Relaxed surfaces of ZnMgO2 (Pmc21)

Miller indices refer to the conventional cell with roughly a = 3.2 Å, b = 5.6 Å, c = 5.1 Å. A slab's termination, or an adsorbate's site, needn't be the most stable one. Unless it was free, the lattice is the bulk crystal's, which may come from another functional.

A (010) slab (6 Mg, 12 O and 6 Zn atoms), relaxed in r2SCAN+rVV10:
24
Lattice="3.2571 0 0 0 5.1375 0 0 0 29.2565" pbc="T T F"
O 0 3.167 7.211
Zn 0 4.981 7.464
Mg 1.629 2.573 8
O 1.629 0.618 8.13
O 1.629 3.179 9.931
Mg 1.629 0.007 10.034
O 0 0.606 10.904
Zn 0 2.595 10.866
Zn 0 0.014 12.781
O 0 3.171 12.756
O 1.629 0.613 13.72
Mg 1.629 2.585 13.662
O 1.629 3.182 15.537
Mg 1.629 0.016 15.595
O 0 0.603 16.5
Zn 0 2.582 16.475
Zn 0 0.026 18.39
O 0 3.175 18.352
Mg 1.629 2.576 19.222
O 1.629 0.61 19.326
O 1.629 3.187 21.126
Mg 1.629 0.005 21.257
Zn 0 2.412 21.792
O 0 0.598 22.046

A (110) slab (8 Mg, 16 O and 8 Zn atoms), relaxed in r2SCAN+rVV10:
32
Lattice="5.1375 0 0 0 6.4812 0 0 0 23.728" pbc="T T F"
O 0.61 0.015 7.212
O 0.601 3.242 7.212
Mg 2.48 6.459 7.321
Zn 2.415 3.234 7.537
Mg 0.005 1.625 8.048
Zn 0.036 4.876 8.032
O 3.184 1.586 8.106
O 3.179 4.87 8.138
O 0.599 1.61 9.958
Zn 2.566 1.602 10.037
O 0.621 4.872 10.003
Mg 2.586 4.851 10.032
Mg 0.023 0.012 10.917
Zn 0.025 3.233 10.885
O 3.175 3.227 10.934
O 3.189 6.468 10.941
O 0.621 3.221 12.787
Mg 2.592 3.196 12.811
O 0.606 6.462 12.794
Zn 2.594 6.456 12.843
Zn 5.135 1.605 13.691
Mg 0.017 4.837 13.696
O 3.19 4.817 13.725
O 3.168 1.598 13.77
O 0.615 1.621 15.622
O 0.61 4.819 15.59
Mg 2.574 1.583 15.68
Zn 2.605 4.813 15.696
Zn 4.984 6.455 16.191
Mg 5.049 3.23 16.407
O 3.179 3.192 16.516
O 3.169 6.447 16.516

A (120) slab (10 Mg, 20 O and 10 Zn atoms), relaxed in r2SCAN+rVV10:
40
Lattice="5.1375 0 0 0 8.5926 0 0 0 24.2645" pbc="T T F"
O 0.622 0.575 7.172
Mg 2.498 0.46 7.258
O 3.194 7.336 7.586
Zn 5.037 7.549 7.764
O 0.619 3.681 8.245
O 3.183 1.799 8.503
Mg 0.016 1.874 8.479
Zn 2.447 3.565 8.537
Mg 2.58 6.687 9.283
O 0.617 6.737 9.371
Zn 0.019 4.874 9.607
O 3.184 4.876 9.698
O 0.59 1.212 10.293
Zn 2.572 1.167 10.337
O 3.173 7.932 10.727
Mg 0.013 7.992 10.765
O 0.619 4.281 11.43
Mg 2.585 4.259 11.459
Zn 0.021 2.43 11.729
O 3.167 2.409 11.738
Zn 2.59 7.347 12.535
O 0.599 7.368 12.527
Mg 0.017 5.518 12.806
O 3.188 5.496 12.835
O 0.605 1.845 13.537
Mg 2.582 1.785 13.499
Zn 0.003 0.018 13.928
O 3.159 8.565 13.972
O 0.615 4.901 14.567
Zn 2.588 4.903 14.658
O 3.186 3.04 14.893
Mg 0.011 3.091 14.982
Zn 5.015 6.213 15.727
Mg 2.585 7.903 15.786
O 0.614 7.979 15.761
O 3.188 6.096 16.02
Zn 2.468 2.228 16.5
O 0.626 2.441 16.678
Mg 5.067 0.725 17.007
O 3.19 0.609 17.093

A (130) slab (14 Mg, 28 O and 14 Zn atoms), relaxed in r2SCAN+rVV10:
56
Lattice="5.1375 0 0 0 11.264 0 0 0 25.699" pbc="T T F"
Mg 2.496 0.815 7.213
O 0.621 0.941 7.153
O 3.19 10.334 7.193
Zn 5.024 10.513 7.415
O 3.183 1.899 8.682
Mg 0.016 1.975 8.677
Mg 2.585 9.284 8.685
O 0.62 3.793 8.81
O 0.621 9.361 8.807
O 3.183 7.481 8.893
Zn 2.45 3.625 9.069
Zn 5.009 7.619 9.108
Zn 2.578 0.892 10.341
O 0.594 0.951 10.312
Zn 0.016 4.691 10.38
Mg 2.578 6.545 10.438
O 3.174 10.288 10.363
Mg 0.017 10.351 10.441
O 3.183 4.683 10.468
O 0.619 6.573 10.529
Zn 0.024 1.869 11.958
O 3.171 1.853 11.953
O 0.62 3.746 12.04
O 0.599 9.379 12.04
Zn 2.592 9.353 12.009
Mg 2.586 3.718 12.062
O 3.178 7.469 12.098
Mg 0.013 7.514 12.154
Mg 2.582 0.886 13.545
O 0.609 0.932 13.602
Mg 0.017 4.682 13.637
O 3.189 4.654 13.659
O 0.602 6.547 13.746
Zn 2.593 6.531 13.741
Zn 0.023 10.311 13.69
O 3.168 10.285 13.659
O 3.187 1.827 15.17
O 0.614 3.717 15.231
Mg 0.009 1.855 15.261
Zn 2.585 3.709 15.319
Mg 2.586 9.313 15.258
O 0.605 9.376 15.336
O 3.163 7.449 15.387
Zn 0.009 7.508 15.358
Zn 2.441 0.782 16.591
Zn 5.019 4.775 16.63
O 0.614 0.919 16.806
O 3.189 4.608 16.889
O 3.19 10.304 16.892
Mg 2.585 6.426 17.022
O 0.614 6.501 17.017
Mg 0.017 10.38 17.014
Zn 2.455 9.152 18.284
O 3.19 7.459 18.546
Mg 5.065 7.586 18.486
O 0.621 9.33 18.506

A (130) slab (14 Mg, 28 O and 14 Zn atoms), relaxed in r2SCAN+rVV10:
56
Lattice="5.1375 0 0 0 11.264 0 0 0 24.0788" pbc="T T F"
O 0.621 0.993 7.203
O 3.184 4.637 7.152
O 0.624 6.562 7.186
O 3.193 10.364 7.201
Mg 2.506 0.855 7.265
Mg 5.066 4.808 7.292
Zn 2.464 6.353 7.426
Zn 5.034 10.539 7.422
Zn 0.016 7.521 8.741
Mg 2.581 9.355 8.719
Mg 0.014 1.913 8.801
O 3.18 1.871 8.778
Zn 2.583 3.742 8.779
O 0.599 3.772 8.779
O 3.173 7.494 8.808
O 0.614 9.395 8.816
O 0.593 0.925 10.405
Zn 2.579 0.903 10.407
Zn 0.012 4.71 10.417
O 3.165 4.693 10.418
O 0.606 6.591 10.434
Mg 2.58 6.563 10.434
O 3.171 10.282 10.391
Mg 0.01 10.319 10.455
Zn 0.014 1.853 12.037
O 3.167 1.851 12.023
O 0.61 3.738 12.027
Mg 2.583 3.717 12.01
Zn 2.582 9.373 12.041
Mg 0.014 7.509 12.069
O 3.179 7.488 12.052
O 0.598 9.375 12.056
Mg 2.579 0.907 13.624
O 3.175 4.635 13.645
Mg 0.012 4.663 13.644
O 0.603 0.944 13.688
O 0.597 6.532 13.66
Zn 2.581 6.516 13.661
Zn 0.01 10.323 13.671
O 3.162 10.301 13.674
O 3.183 1.831 15.263
O 0.604 3.732 15.271
Zn 2.584 3.705 15.338
Zn 0.014 7.484 15.3
O 3.168 7.454 15.3
Mg 2.583 9.312 15.278
O 0.611 9.355 15.3
Mg 0.012 1.87 15.36
Zn 2.465 0.687 16.657
Zn 5.033 4.873 16.653
Mg 2.497 6.417 16.786
Mg 5.074 10.371 16.814
O 0.624 0.862 16.877
O 3.193 4.664 16.893
O 0.616 6.588 16.927
O 3.19 10.233 16.876

A (010) slab (8 Mg, 16 O and 8 Zn atoms), relaxed in r2SCAN+rVV10 with the first 12 atoms held:
32
Lattice="3.2571 0 0 0 5.1375 0 0 0 34.8597" pbc="T T F"
O 1.629 0.6 13.714
Mg 1.629 2.569 13.673
O 1.629 3.168 15.543
Mg 1.629 0 15.584
O 0 0.585 16.488
Zn 0 2.571 16.493
Zn 0 0.002 18.367
O 0 3.154 18.372
O 1.629 0.6 19.317
Mg 1.629 2.569 19.276
O 1.629 3.168 21.146
Mg 1.629 0 21.187
O 0 3.158 7.214
Zn 0 4.973 7.464
Mg 1.629 2.565 8.003
O 1.629 0.609 8.131
O 1.629 3.168 9.936
Mg 1.629 5.134 10.034
O 0 0.595 10.903
Zn 0 2.584 10.872
O 0 3.157 12.764
Zn 0 5.136 12.777
O 0 0.588 22.096
Zn 0 2.567 22.083
Zn 0 0.016 23.987
O 0 3.164 23.956
Mg 1.629 2.565 24.826
O 1.629 0.599 24.924
O 1.629 3.178 26.729
Mg 1.629 5.133 26.856
Zn 0 2.404 27.396
O 0 0.59 27.645
